Relaxed crystal structures

TlF (P4/nmm), relaxed in r2SCAN:
{"group": "P4/nmm", "origin": 2, "cell": {"a": 4.223, "c": 5.265}, "sites": [["Tl", "2c", 0.25, 0.25, 0.2641], ["F", "2a", 0.75, 0.25, 0]]}

RbF (P63/mmc), no spin, relaxed in r2SCAN:
{"group": "P6_3/mmc", "cell": {"a": 3.88, "c": 6.796}, "sites": [["Rb", "2c", "1/3", "2/3", 0.25], ["F", "2a", 0, 0, 0]]}

TlAgF2 (Pnma), relaxed in r2SCAN:
{"group": "Pnma", "cell": {"a": 6.383, "b": 6.439, "c": 6.62}, "sites": [["Tl", "4c", 0.5595, 0.25, 0.0827], ["Ag", "4c", 0.6079, 0.25, 0.613], ["F", "8d", 0.1854, 0.9906, 0.1561]]}

TlAgF2 (Pnma), no spin, relaxed in r2SCAN:
{"group": "Pnma", "cell": {"a": 6.383, "b": 6.438, "c": 6.619}, "sites": [["Tl", "4c", 0.0595, 0.25, 0.0827], ["Ag", "4c", 0.108, 0.25, 0.6131], ["F", "8d", 0.1854, -0.0094, 0.344]]}

NaTlF2 (Cmcm), no spin, relaxed in r2SCAN:
{"group": "Cmcm", "cell": {"a": 5.966, "b": 10.461, "c": 5.968}, "sites": [["Na", "4c", 0, 0.0537, 0.25], ["Tl", "4c", 0, 0.3716, 0.25], ["F", "8e", 0.2544, 0, 0]]}

CsRbF2 (Pnma), relaxed in r2SCAN:
{"group": "Pnma", "cell": {"a": 7.005, "b": 6.989, "c": 7.98}, "sites": [["Cs", "4c", 0.5745, 0.25, 0.1205], ["Rb", "4c", 0.5884, 0.25, 0.6233], ["F", "8d", 0.2307, 0.9931, 0.1285]]}
